Relaxed structures from a DFT study of an ordered monolayer of the phosphonic acid C4H11O3P (R-PO(OH)2 → RPO3H* + H*, R = butyl, H* on a surface anion) on bare Cu2O(111)

They can include metastable forms, forms that only their symmetry keeps from distorting, and reference structures, such as a clean host or a free molecule. Many lattices were held, and may come from another functional. Learned potentials proposed many of the starting structures, and made any amorphous part.

A slab (12 C, 32 Cu, 33 H, 25 O and 3 P atoms), relaxed in rev-vdW-DF2 with the first 24 atoms held:
105
Lattice="0 10.3618 0 -5.9824 0 0 0 0 36" pbc="T T F"
O -2.482 1.739 1
O -5.474 6.92 1
Cu -1.04 2.603 1.627
Cu -4.031 7.784 1.627
Cu -2.604 0.077 1.687
Cu -3.858 2.662 1.716
Cu -5.595 5.258 1.687
Cu -0.867 7.843 1.716
O -5.477 3.472 2.111
O -2.486 8.653 2.111
Cu -2.011 4.684 2.224
Cu -5.002 9.865 2.224
O -0.15 0.395 3.472
O -3.141 5.576 3.472
Cu -5.933 3.676 3.914
Cu -2.941 8.857 3.914
Cu -4.649 1.229 4.211
Cu -1.657 1.218 4.158
Cu -4.649 6.399 4.158
Cu -1.658 6.41 4.211
Cu -3.211 3.872 4.253
Cu -0.219 9.053 4.253
O -3.14 2.11 4.836
O -0.149 7.291 4.836
O -0.228 3.832 5.788
O -3.225 8.984 5.787
Cu -1.711 4.691 6.547
Cu -4.703 9.864 6.54
Cu -0.222 2.127 6.568
Cu -4.723 4.672 6.572
Cu -3.204 7.283 6.588
Cu -1.741 9.85 6.556
Cu -3.167 2.122 6.663
Cu -0.19 7.218 6.669
O -0.229 0.379 7.24
O -3.214 5.536 7.284
O -3.214 2.13 8.497
O -0.255 7.169 8.5
Cu -3.257 0.303 8.788
Cu -4.772 2.974 8.984
Cu -0.32 0.218 9.095
Cu -1.689 2.926 9.129
Cu -3.155 5.489 9.144
Cu -4.756 8.088 9.065
Cu -1.773 8.072 9.106
Cu -0.197 5.456 9.153
O -3.296 9.024 9.705
O -0.219 3.75 9.929
H -3.187 9.365 10.661
H -0.039 3.648 10.905
O -0.31 10.303 10.929
O -3.078 5.374 11.019
O -1.408 7.345 11.278
H -3.982 4.412 11.676
O -2.769 0.049 11.787
P -1.273 0.353 12.037
P -2.286 6.353 11.978
O -4.658 3.735 12.107
O -1.113 1.929 12.209
H -3.689 0.862 12.513
H -4.555 6.759 12.676
H -1.769 2.417 12.815
O -1.379 5.432 12.911
H -3.536 8.198 12.857
C -3.571 7.108 13.039
O -4.337 1.419 13.153
H -1.882 4.634 13.281
P -4.162 2.944 13.384
H -0.862 8.816 13.374
C -0.808 9.9 13.58
O -2.716 3.318 13.707
H -5.741 10.156 13.787
H -0.303 3.024 14.425
C -3.417 6.804 14.536
H -2.755 9.979 14.542
C -5.277 3.351 14.727
H -3.347 5.713 14.695
C -1.72 10.307 14.748
H -1.767 1.048 14.825
H -5.313 4.452 14.8
H -2.461 7.216 14.906
H -5.528 6.97 14.956
H -4.617 8.453 15.254
C -4.575 7.354 15.368
H -4.768 1.617 15.924
H -1.209 8.645 16.042
C -4.875 2.709 16.059
C -1.275 9.747 16.101
H -0.252 10.1 16.326
H -3.882 3.081 16.37
H -0.913 2.638 16.814
C -4.455 6.985 16.846
H -4.452 5.89 16.98
H -3.249 9.789 17.03
C -5.903 2.986 17.158
C -2.226 10.15 17.229
H -2.28 0.884 17.331
H -0.017 4.078 17.302
H -3.519 7.372 17.28
H -5.292 7.392 17.437
H -1.907 9.738 18.199
H -5.469 1.221 18.363
C -5.541 2.315 18.481
H -4.566 2.672 18.852
H -0.31 2.52 19.259

A slab (12 C, 32 Cu, 33 H, 25 O and 3 P atoms), relaxed in rev-vdW-DF2 with the first 24 atoms held:
105
Lattice="0 10.3618 0 -5.9824 0 0 0 0 36" pbc="T T F"
O -2.482 1.739 1
O -5.474 6.92 1
Cu -1.04 2.603 1.627
Cu -4.031 7.784 1.627
Cu -2.604 0.077 1.687
Cu -3.858 2.662 1.716
Cu -5.595 5.258 1.687
Cu -0.867 7.843 1.716
O -5.477 3.472 2.111
O -2.486 8.653 2.111
Cu -2.011 4.684 2.224
Cu -5.002 9.865 2.224
O -0.15 0.395 3.472
O -3.141 5.576 3.472
Cu -5.933 3.676 3.914
Cu -2.941 8.857 3.914
Cu -4.649 1.229 4.211
Cu -1.657 1.218 4.158
Cu -4.649 6.399 4.158
Cu -1.658 6.41 4.211
Cu -3.211 3.872 4.253
Cu -0.219 9.053 4.253
O -3.14 2.11 4.836
O -0.149 7.291 4.836
O -0.237 3.854 5.781
O -3.214 8.992 5.79
Cu -0.228 2.129 6.546
Cu -1.729 9.86 6.544
Cu -4.729 4.7 6.564
Cu -1.72 4.712 6.562
Cu -3.224 7.293 6.59
Cu -4.698 9.851 6.551
Cu -3.149 2.01 6.666
Cu -0.236 7.314 6.664
O -0.221 0.372 7.242
O -3.227 5.558 7.31
O -3.175 1.982 8.503
O -0.287 7.393 8.495
Cu -4.744 2.965 8.685
Cu -1.652 2.947 8.923
Cu -0.191 5.63 9.018
Cu -4.693 8.225 8.959
Cu -0.179 0.475 9.104
Cu -3.258 0.272 9.166
Cu -3.108 5.632 9.178
Cu -1.818 8.15 9.167
O -0.16 3.867 9.592
O -3.288 8.954 9.975
H -5.915 3.59 10.555
H -3.566 8.77 10.949
O -0.282 0.505 10.977
O -2.976 5.716 11.041
H -3.673 2.893 11.392
O -2.688 3.191 11.361
O -5.186 2.755 11.631
O -5.695 6.492 11.618
H -0.768 9.515 11.589
P -2.558 4.632 12.033
H -0.438 5.604 12.037
P -5.627 1.378 12.101
O -0.972 8.653 12.091
O -4.378 8.571 12.275
O -1.104 4.753 12.511
P -5.678 7.777 12.453
H -4.327 10.01 12.594
O -4.334 0.685 12.685
H -1.755 1.942 12.998
H -4.603 4.919 13.26
C -0.869 1.438 13.414
C -3.597 4.56 13.525
H -1.169 0.394 13.607
H -3.708 3.483 13.743
H -0.578 6.491 14.249
C -5.891 7.365 14.197
H -0.122 3.162 14.484
H -4.897 7.033 14.532
H -2.966 6.354 14.595
C -0.381 2.111 14.698
C -3.039 5.263 14.767
H -1.451 8.751 14.813
H -2.008 4.915 14.953
H -5.787 9.389 14.996
H -5.438 1.618 15.054
C -0.422 8.479 15.113
H -2.354 2.568 15.439
C -1.444 2.055 15.796
H -4.944 5.269 15.805
H -1.74 1.004 15.963
C -3.898 4.977 16.004
H -3.925 3.886 16.175
C -0.406 8.035 16.578
H -0.911 7.056 16.659
H -5.343 7.864 16.89
H -0.681 3.731 16.964
C -0.971 2.677 17.108
H -3.358 6.772 17.123
H -2.117 9.212 17.246
C -3.397 5.68 17.264
H -0.087 2.147 17.5
H -2.383 5.344 17.531
C -1.066 9.029 17.529
H -0.545 9.999 17.518
H -1.753 2.643 17.882
H -4.053 5.477 18.125
H -1.06 8.658 18.566

A slab (12 C, 32 Cu, 33 H, 25 O and 3 P atoms), relaxed in rev-vdW-DF2 with the first 24 atoms held:
105
Lattice="0 10.3618 0 -5.9824 0 0 0 0 36" pbc="T T F"
O -2.482 1.739 1
O -5.474 6.92 1
Cu -1.04 2.603 1.627
Cu -4.031 7.784 1.627
Cu -2.604 0.077 1.687
Cu -3.858 2.662 1.716
Cu -5.595 5.258 1.687
Cu -0.867 7.843 1.716
O -5.477 3.472 2.111
O -2.486 8.653 2.111
Cu -2.011 4.684 2.224
Cu -5.002 9.865 2.224
O -0.15 0.395 3.472
O -3.141 5.576 3.472
Cu -5.933 3.676 3.914
Cu -2.941 8.857 3.914
Cu -4.649 1.229 4.211
Cu -1.657 1.218 4.158
Cu -4.649 6.399 4.158
Cu -1.658 6.41 4.211
Cu -3.211 3.872 4.253
Cu -0.219 9.053 4.253
O -3.14 2.11 4.836
O -0.149 7.291 4.836
O -0.235 3.896 5.786
O -3.216 8.938 5.785
Cu -0.224 2.176 6.525
Cu -4.692 9.871 6.481
Cu -1.738 9.867 6.485
Cu -4.708 4.683 6.597
Cu -1.729 4.687 6.617
Cu -3.203 7.217 6.579
Cu -3.224 2.202 6.664
Cu -0.203 7.115 6.66
O -0.228 0.413 7.141
O -3.224 5.51 7.413
O -3.314 2.268 8.498
O -0.206 7.075 8.499
Cu -4.638 8.102 8.701
Cu -3.256 0.445 8.828
Cu -1.722 8.09 8.771
Cu -0.074 0.08 8.964
Cu -4.859 3.037 9.12
Cu -1.807 3.083 9.164
Cu -3.363 5.743 9.289
Cu -0.277 5.447 9.358
O -3.176 9.051 9.418
O -0.321 3.726 10.104
H -3.188 8.91 10.512
O -0.02 10.038 10.804
H -0.282 3.35 11.038
O -2.13 0.95 11.202
O -3.592 5.99 11.168
H -5.793 8.463 11.232
O -5.593 7.491 11.43
P -0.707 0.63 11.821
O -3.251 8.494 11.795
H -2.777 1.351 11.903
H -3 4.808 12.01
P -4.101 7.241 11.959
O -5.93 1.938 12.052
O -2.511 4.077 12.521
H -4.624 1.87 12.651
O -3.627 1.858 13.024
H -1.156 9.058 13.129
C -0.935 10.109 13.382
P -3.281 3.298 13.67
C -4.279 6.845 13.697
H -1.863 0.152 13.826
H -4.76 5.854 13.774
H -4.817 9.857 13.918
H -2.204 6.275 14.074
H -5.003 7.587 14.072
O -4.524 3.904 14.216
H -1.108 2.554 14.352
C -5.751 10.239 14.372
C -2.998 6.887 14.543
H -5.563 0.943 14.589
H -2.611 7.922 14.569
C -1.97 3.014 14.863
H -1.623 4.024 15.146
H -0.225 8.433 15.481
C -0.05 9.504 15.683
H -2.649 1.191 15.822
H -3.619 5.349 15.918
C -3.255 6.388 15.971
C -2.418 2.235 16.101
H -0.995 9.883 16.114
H -3.944 9.31 16.283
H -1.152 5.976 16.417
H -4.082 6.971 16.416
H -3.362 2.664 16.486
C -4.902 9.663 16.7
H -0.4 1.896 16.797
C -2.023 6.481 16.872
H -4.768 0.357 16.983
H -1.736 7.528 17.056
C -1.361 2.254 17.207
H -1.184 3.302 17.512
H -5.101 9.091 17.62
H -2.207 6.01 17.851
H -1.913 0.361 18.147
C -1.761 1.419 18.421
H -2.705 1.784 18.858
H -0.992 1.452 19.207

A slab (32 Cu and 16 O atoms), relaxed in rev-vdW-DF2 with the first 24 atoms held:
48
Lattice="0 10.3618 0 -5.9824 0 0 0 0 36" pbc="T T F"
O -2.482 1.739 1
O -5.474 6.92 1
Cu -1.04 2.603 1.627
Cu -4.031 7.784 1.627
Cu -2.604 0.077 1.687
Cu -3.858 2.662 1.716
Cu -5.595 5.258 1.687
Cu -0.867 7.843 1.716
O -5.477 3.472 2.111
O -2.486 8.653 2.111
Cu -2.011 4.684 2.224
Cu -5.002 9.865 2.224
O -0.15 0.395 3.472
O -3.141 5.576 3.472
Cu -5.933 3.676 3.914
Cu -2.941 8.857 3.914
Cu -4.649 1.229 4.211
Cu -1.657 1.218 4.158
Cu -4.649 6.399 4.158
Cu -1.658 6.41 4.211
Cu -3.211 3.872 4.253
Cu -0.219 9.053 4.253
O -3.14 2.11 4.836
O -0.149 7.291 4.836
O -0.279 3.798 5.761
O -3.194 8.979 5.771
Cu -1.79 4.713 6.386
Cu -1.667 9.883 6.386
Cu -0.221 2.086 6.507
Cu -4.76 4.652 6.467
Cu -3.226 7.262 6.508
Cu -4.683 9.847 6.472
Cu -3.11 1.893 6.691
Cu -0.28 7.07 6.686
O -0.171 0.359 7.196
O -3.293 5.536 7.194
O -3.066 1.582 8.546
O -0.394 6.765 8.539
Cu -2.835 4.472 8.714
Cu -0.623 9.656 8.716
Cu -4.557 2.584 9.035
Cu -4.887 7.766 9.037
Cu -1.535 2.472 9.111
Cu -0.307 4.974 9.055
Cu -1.924 7.655 9.105
Cu -3.154 10.152 9.058
O -0.067 3.316 9.773
O -3.392 8.494 9.773

A slab (4 C, 16 Cu, 11 H, 11 O and 1 P atoms), relaxed in rev-vdW-DF2 with the first 12 atoms held:
43
Lattice="2.9912 -5.1809 0 2.9912 5.1809 0 0 0 36" pbc="T T F"
O 3.5 1.739 1
Cu 1.951 -2.578 1.627
Cu 3.378 0.077 1.687
Cu 2.124 2.662 1.716
O 3.496 -1.709 2.111
Cu 0.98 -0.497 2.224
O 2.842 -4.786 3.472
Cu 3.041 -1.505 3.914
Cu 1.334 1.229 4.211
Cu 4.325 1.218 4.158
Cu 2.772 3.872 4.253
O 2.842 2.11 4.836
O 2.772 -1.347 5.785
Cu 1.29 -0.487 6.545
Cu 2.783 -3.057 6.562
Cu 4.26 -0.497 6.553
Cu 2.816 2.085 6.671
O 2.773 -4.804 7.253
O 2.813 2.11 8.511
Cu 1.37 -2.153 8.921
Cu 4.271 -2.158 8.971
Cu 2.866 -4.702 9.111
Cu 2.819 0.366 9.104
O 2.812 -1.35 9.806
H 2.739 -1.701 10.835
O 3.123 -4.654 10.944
P 2.574 -3.839 12.123
O 2.685 -2.322 12.058
H 3.772 0.06 12.184
O 3.981 1.015 12.283
H 3.279 3.809 13.047
H 1.485 0.869 13.431
C 3.394 -4.454 13.603
C 3.076 4.442 13.929
H 4.989 -0.84 14.16
H 3.109 -3.79 14.439
H 3.56 1.81 14.711
H 1.972 -1.245 14.84
C 0.901 -1.254 15.118
C 3.475 2.52 15.548
H 2.424 2.509 15.886
H 0.792 -0.556 15.969
H 4.095 2.15 16.379

A slab (4 C, 16 Cu, 11 H, 11 O and 1 P atoms), relaxed in rev-vdW-DF2 with the first 12 atoms held:
43
Lattice="2.9912 -5.1809 0 2.9912 5.1809 0 0 0 36" pbc="T T F"
O 3.5 1.739 1
Cu 1.951 -2.578 1.627
Cu 3.378 0.077 1.687
Cu 2.124 2.662 1.716
O 3.496 -1.709 2.111
Cu 0.98 -0.497 2.224
O 2.842 -4.786 3.472
Cu 3.041 -1.505 3.914
Cu 1.334 1.229 4.211
Cu 4.325 1.218 4.158
Cu 2.772 3.872 4.253
O 2.842 2.11 4.836
O 2.764 -1.359 5.785
Cu 1.29 -0.492 6.549
Cu 2.776 -3.067 6.558
Cu 4.25 -0.504 6.553
Cu 2.814 2.102 6.671
O 5.762 0.371 7.244
O 2.768 2.097 8.508
Cu 2.747 0.296 8.93
Cu 4.205 -2.203 8.96
Cu 1.278 -2.213 9.137
Cu 5.711 0.385 9.103
O 2.779 -1.353 9.821
H 3.058 -1.196 10.829
O 2.752 -4.725 10.952
O 3.722 1.747 11.733
H 2.771 1.615 11.925
P 4.632 0.421 12.01
O 3.732 -0.802 12.076
H 1.171 -0.544 13.06
H 2.956 -3.459 13.465
C 5.468 0.732 13.575
C 0.523 -0.343 13.931
H 2.997 3.887 14.156
H 4.702 0.828 14.365
H 3.075 -1.224 14.626
H 1.91 1.015 14.876
C 1.394 0.066 15.121
C 2.424 -1.002 15.488
H 1.928 -1.942 15.783
H 0.75 0.288 15.993
H 3.059 -0.683 16.329

A slab (4 C, 16 Cu, 11 H, 11 O and 1 P atoms), relaxed in rev-vdW-DF2 with the first 12 atoms held:
43
Lattice="2.9912 -5.1809 0 2.9912 5.1809 0 0 0 36" pbc="T T F"
O 3.5 1.739 1
Cu 1.951 -2.578 1.627
Cu 3.378 0.077 1.687
Cu 2.124 2.662 1.716
O 3.496 -1.709 2.111
Cu 0.98 -0.497 2.224
O 2.842 -4.786 3.472
Cu 3.041 -1.505 3.914
Cu 1.334 1.229 4.211
Cu 4.325 1.218 4.158
Cu 2.772 3.872 4.253
O 2.842 2.11 4.836
O 2.765 -1.351 5.773
Cu 2.774 -3.054 6.54
Cu 1.294 -0.49 6.538
Cu 4.248 -0.498 6.53
Cu 2.808 2.089 6.685
O 5.757 0.38 7.198
O 2.802 2.077 8.532
Cu 2.751 0.238 8.932
Cu 2.85 -4.86 9.043
Cu 1.377 -2.157 8.955
Cu 4.247 -2.198 9.046
O 2.811 -1.381 9.908
O 2.973 -4.965 10.894
H 2.462 -2.206 11.203
H 3.345 -0.164 11.227
O 3.602 0.545 11.89
P 5.157 0.879 11.995
O 2.291 -2.742 12.077
H 2.691 3.377 12.895
H 0.855 0.421 13.549
C 5.745 0.264 13.571
C 2.421 3.962 13.794
H 4.322 -1.335 13.932
H 5.335 0.896 14.377
H 2.903 1.301 14.442
H 1.264 -1.739 14.799
C 3.169 3.392 15.002
C 2.759 1.955 15.318
H 1.694 1.902 15.598
H 2.988 4.034 15.885
H 3.342 1.539 16.155

A slab (16 Cu and 8 O atoms), relaxed in rev-vdW-DF2 with the first 12 atoms held:
24
Lattice="2.9912 -5.1809 0 2.9912 5.1809 0 0 0 36" pbc="T T F"
O 3.5 1.739 1
Cu 1.951 -2.578 1.627
Cu 3.378 0.077 1.687
Cu 2.124 2.662 1.716
O 3.496 -1.709 2.111
Cu 0.98 -0.497 2.224
O 2.842 -4.786 3.472
Cu 3.041 -1.505 3.914
Cu 1.334 1.229 4.211
Cu 4.325 1.218 4.158
Cu 2.772 3.872 4.253
O 2.842 2.11 4.836
O 2.798 -1.324 5.767
Cu 2.787 -3.083 6.404
Cu 4.288 -0.462 6.496
Cu 1.31 -0.443 6.458
Cu 2.98 2.232 6.695
O 2.8 -4.796 7.189
O 3.247 2.451 8.543
Cu 3.619 -3.958 8.691
Cu 1.862 -1.921 9.047
Cu 3.133 0.665 9.049
Cu 4.701 -1.854 9.109
O 3.251 -0.997 9.781
